Relaxed crystal structures

Mg6NiO8 (Fm-3m), relaxed in r2SCAN+U:
{"group": "Fm-3m", "cell": {"a": 8.327}, "sites": [["Mg", "24d", 0, 0.25, 0.25], ["Ni", "4a", 0, 0, 0], ["O", "8c", 0.25, 0.25, 0.25], ["O", "24e", 0.2275, 0, 0]]}
